Relaxed structures: Fm-3m Al(100) on Pm-3m ScPd3(100)

10 cells of Al(100) on 5 of ScPd3(100), with [021] along [012]; the film is strained by −0.3% and −0.3% in the plane and +0.5% along its normal. The learned potential PET-MAD placed the film on the substrate, for up to three pairs of terminations. DFT then relaxed up to 6 Å on each side of the interface, with the rest of the substrate held and the rest of the film rigid, and the same atoms of each slab alone.

The interface (Al60Pd45Sc15), relaxed in r2SCAN+rVV10:
120
Lattice="3.9657 7.9315 0 -7.9315 3.9657 0 0 0 35.84" pbc="T T F"
Sc 0 0 6.951
Pd -1.988 1.98 6.955
Sc -3.965 3.966 6.951
Sc 0 3.966 6.951
Pd -5.954 5.946 6.955
Pd -1.988 5.946 6.955
Pd 1.978 5.946 6.955
Sc -3.965 7.931 6.951
Sc 0 7.931 6.951
Pd -1.988 9.912 6.955
Pd -0.002 1.98 8.872
Pd -5.949 3.965 8.872
Pd -1.983 3.965 8.872
Pd 1.983 3.965 8.872
Pd -3.967 5.946 8.872
Pd -0.001 5.946 8.872
Pd -1.983 7.931 8.872
Pd 1.982 7.931 8.872
Pd -3.967 9.912 8.872
Pd -0.001 9.912 8.872
Pd -1.984 1.984 10.864
Sc -3.966 3.964 10.886
Sc 0 3.964 10.886
Pd -5.949 5.95 10.864
Pd -1.983 5.95 10.864
Pd 1.982 5.95 10.864
Sc -3.966 7.93 10.886
Sc 0 7.93 10.886
Sc 3.966 7.93 10.886
Pd -1.984 9.915 10.864
Pd -3.956 1.984 12.843
Pd 0.009 1.981 12.845
Pd -5.951 3.977 12.84
Pd -1.985 3.957 12.844
Pd 1.984 3.975 12.845
Pd -3.965 5.948 12.824
Pd -0.009 5.951 12.844
Pd -1.98 7.922 12.844
Pd 1.983 7.931 12.825
Pd -3.977 9.911 12.842
Sc -0.002 3.972 14.735
Pd -1.984 9.921 14.744
Pd -1.966 1.932 14.825
Sc -3.964 3.994 14.793
Pd -2.031 5.929 14.828
Pd -5.895 5.962 14.828
Pd 1.964 6 14.833
Sc -3.97 7.902 14.783
Sc 0.032 7.926 14.791
Sc 3.938 7.931 14.788
Pd -5.966 3.93 16.735
Pd -1.97 7.977 16.706
Pd -3.927 9.892 16.727
Pd -0.036 9.925 16.719
Pd 0.089 2.012 16.763
Pd -1.955 3.866 16.782
Pd 1.955 4.052 16.772
Pd -0.102 5.929 16.799
Pd -3.943 5.948 17.164
Pd 2.004 7.933 17.168
Al -1.96 9.914 18.427
Al 0.028 3.966 18.491
Al -3.006 1.649 18.848
Al -0.347 1.085 18.896
Al -2.848 4.379 18.913
Al -5.545 4.889 18.867
Al 3.112 6.333 18.886
Al 0.455 6.86 18.908
Al -2.276 7.018 18.851
Al -4.981 7.564 18.877
Al -1.502 2.81 20.802
Al -4.363 3.176 20.802
Al -7.078 3.538 20.803
Al 1.604 5.145 20.804
Al -1.117 5.53 20.805
Al -6.713 6.398 20.799
Al -0.752 8.391 20.795
Al -3.467 8.746 20.795
Al -3.919 5.972 20.875
Al 2.03 7.954 20.881
Al -0.329 1.208 22.84
Al -3.128 1.617 22.839
Al -2.727 4.362 22.838
Al -5.516 4.773 22.838
Al 0.431 6.757 22.841
Al -2.314 7.158 22.835
Al -5.106 7.567 22.842
Al -1.933 9.929 22.849
Al -4.706 10.312 22.836
Al 0.051 3.98 22.863
Al -1.536 2.792 24.828
Al -4.312 3.189 24.828
Al -7.088 3.585 24.828
Al 1.636 5.172 24.828
Al -1.139 5.568 24.828
Al -3.916 5.965 24.828
Al -6.691 6.362 24.828
Al 2.033 7.948 24.828
Al -0.743 8.344 24.828
Al -3.519 8.741 24.828
Al -0.348 1.205 26.846
Al -3.124 1.601 26.846
Al 0.048 3.981 26.846
Al -2.728 4.378 26.846
Al -5.504 4.774 26.846
Al 0.445 6.757 26.846
Al -2.331 7.154 26.846
Al -5.107 7.55 26.846
Al -1.935 9.93 26.846
Al -4.711 10.326 26.846
Al -1.538 2.789 28.881
Al -4.314 3.186 28.881
Al -7.09 3.583 28.881
Al 1.635 5.169 28.881
Al -1.141 5.565 28.881
Al -3.917 5.962 28.881
Al -6.693 6.359 28.881
Al 2.031 7.945 28.881
Al -0.745 8.341 28.881
Al -3.521 8.738 28.881

The strained slab of Fm-3m Al(100) alone (Al60), relaxed in r2SCAN+rVV10:
60
Lattice="3.9657 7.9315 0 -7.9315 3.9657 0 0 0 24" pbc="T T F"
Al -0.343 1.208 7.06
Al -3.119 1.605 7.06
Al 0.054 3.984 7.06
Al -2.722 4.381 7.06
Al -5.498 4.778 7.06
Al 0.45 6.76 7.06
Al -2.326 7.157 7.06
Al -5.102 7.554 7.06
Al -1.929 9.933 7.06
Al -4.705 10.33 7.06
Al -1.532 2.795 9.031
Al -4.309 3.192 9.031
Al -7.084 3.588 9.031
Al 1.64 5.174 9.031
Al -1.136 5.571 9.031
Al -3.912 5.968 9.031
Al -6.688 6.364 9.031
Al 2.037 7.95 9.031
Al -0.739 8.347 9.031
Al -3.515 8.743 9.031
Al -0.343 1.209 11.048
Al -3.119 1.605 11.048
Al 0.054 3.985 11.048
Al -2.722 4.381 11.048
Al -5.498 4.778 11.048
Al 0.451 6.761 11.048
Al -2.325 7.157 11.048
Al -5.102 7.554 11.048
Al -1.929 9.933 11.048
Al -4.705 10.33 11.048
Al -1.532 2.795 13.012
Al -4.308 3.192 13.012
Al -7.084 3.588 13.012
Al 1.64 5.175 13.012
Al -1.136 5.571 13.012
Al -3.912 5.968 13.012
Al -6.688 6.364 13.012
Al 2.037 7.951 13.012
Al -0.739 8.347 13.012
Al -3.515 8.744 13.012
Al -0.344 1.208 15.031
Al -3.12 1.605 15.031
Al 0.052 3.984 15.031
Al -2.724 4.381 15.031
Al -5.5 4.777 15.031
Al 0.449 6.76 15.031
Al -2.327 7.157 15.031
Al -5.103 7.553 15.031
Al -1.931 9.933 15.031
Al -4.707 10.329 15.031
Al -1.534 2.792 17.065
Al -4.31 3.189 17.065
Al -7.086 3.585 17.065
Al 1.639 5.172 17.065
Al -1.137 5.568 17.065
Al -3.913 5.965 17.065
Al -6.689 6.362 17.065
Al 2.035 7.948 17.065
Al -0.741 8.344 17.065
Al -3.517 8.741 17.065

The interface (Al60Pd45Sc15), relaxed in r2SCAN+rVV10:
120
Lattice="3.9657 7.9315 0 -7.9315 3.9657 0 0 0 35.84" pbc="T T F"
Pd -3.967 1.983 6.825
Pd -0.001 1.983 6.825
Pd -5.951 3.967 6.825
Pd -1.985 3.967 6.825
Pd 1.98 3.967 6.825
Pd -3.967 5.949 6.825
Pd -0.001 5.949 6.825
Pd -1.985 7.932 6.825
Pd 1.98 7.932 6.825
Pd -3.967 9.915 6.825
Sc 0 0.001 8.681
Sc -3.965 3.966 8.681
Sc 0 3.967 8.681
Sc -3.965 7.932 8.681
Sc 0 7.932 8.681
Pd -1.984 1.985 8.754
Pd -5.95 5.95 8.754
Pd -1.984 5.95 8.754
Pd 1.982 5.95 8.754
Pd -1.984 9.916 8.754
Pd -3.966 1.983 10.714
Pd 0 1.983 10.714
Pd -5.95 3.966 10.714
Pd -1.984 3.966 10.714
Pd 1.982 3.966 10.714
Pd -3.966 5.949 10.714
Pd 0 5.949 10.714
Pd -1.984 7.932 10.714
Pd 1.982 7.932 10.714
Pd -3.966 9.915 10.714
Sc -3.968 3.961 12.607
Sc 0 3.972 12.608
Sc -3.962 7.931 12.608
Sc -0.001 7.932 12.599
Sc 3.958 7.933 12.608
Pd -1.98 1.98 12.69
Pd -5.95 5.95 12.686
Pd 1.978 5.945 12.69
Pd -1.988 5.952 12.69
Pd -1.981 9.919 12.69
Pd -1.986 3.966 14.634
Pd -3.97 9.915 14.634
Pd 0.024 2.008 14.69
Pd -5.974 3.993 14.686
Pd -3.994 5.927 14.689
Pd 0.018 5.972 14.676
Pd -5.928 7.907 14.691
Pd -1.965 7.913 14.675
Pd 1.959 7.953 14.677
Pd -0.022 9.895 14.676
Sc -0.075 0.041 16.426
Sc -4.012 3.892 16.431
Sc 0.037 4.046 16.43
Sc -3.892 7.89 16.433
Sc -0.007 7.938 16.561
Pd -1.969 2.103 16.733
Pd -2 5.832 16.728
Pd 2.097 5.938 16.732
Pd -2.107 9.931 16.727
Pd -5.962 5.958 17.22
Al -1.997 3.978 18.704
Al -3.984 9.923 18.704
Al 1.117 6.301 18.927
Al -1.665 6.807 18.926
Al 1.614 9.084 18.932
Al -1.16 9.582 18.931
Al 0.404 0.895 19.086
Al 0.857 3.547 19.093
Al -4.869 4.409 19.085
Al -4.422 7.066 19.092
Al -0.852 2.418 20.931
Al -3.558 2.781 20.883
Al 2.381 4.807 20.932
Al -0.456 5.179 20.884
Al -3.163 5.54 20.93
Al 2.743 7.513 20.883
Al -0.025 7.943 20.859
Al -2.791 8.377 20.884
Al -2.429 11.084 20.929
Al -5.973 5.959 21.065
Al 0.343 0.805 22.944
Al 0.766 3.611 22.944
Al -2.008 3.98 22.942
Al -4.782 4.348 22.945
Al 1.152 6.365 22.93
Al -1.607 6.769 22.93
Al -4.36 7.154 22.944
Al 1.555 9.122 22.929
Al -1.201 9.527 22.929
Al -3.99 9.928 22.942
Al -0.818 2.393 24.921
Al -3.594 2.79 24.921
Al -6.37 3.187 24.921
Al 2.354 4.773 24.921
Al -0.422 5.17 24.921
Al -3.198 5.566 24.921
Al -5.974 5.963 24.921
Al 2.751 7.549 24.921
Al -0.025 7.946 24.921
Al -2.801 8.342 24.921
Al 0.369 0.806 26.94
Al -2.406 1.203 26.94
Al 0.766 3.582 26.94
Al -2.01 3.979 26.94
Al -4.786 4.375 26.94
Al 1.163 6.358 26.94
Al -1.613 6.755 26.94
Al -4.389 7.151 26.94
Al -1.217 9.531 26.94
Al -3.993 9.927 26.94
Al -0.82 2.391 28.974
Al -3.596 2.787 28.974
Al 2.353 4.77 28.974
Al -0.423 5.167 28.974
Al -3.199 5.563 28.974
Al -5.975 5.96 28.974
Al 2.749 7.546 28.974
Al -0.027 7.943 28.974
Al -2.803 8.339 28.974
Al -2.406 11.115 28.974
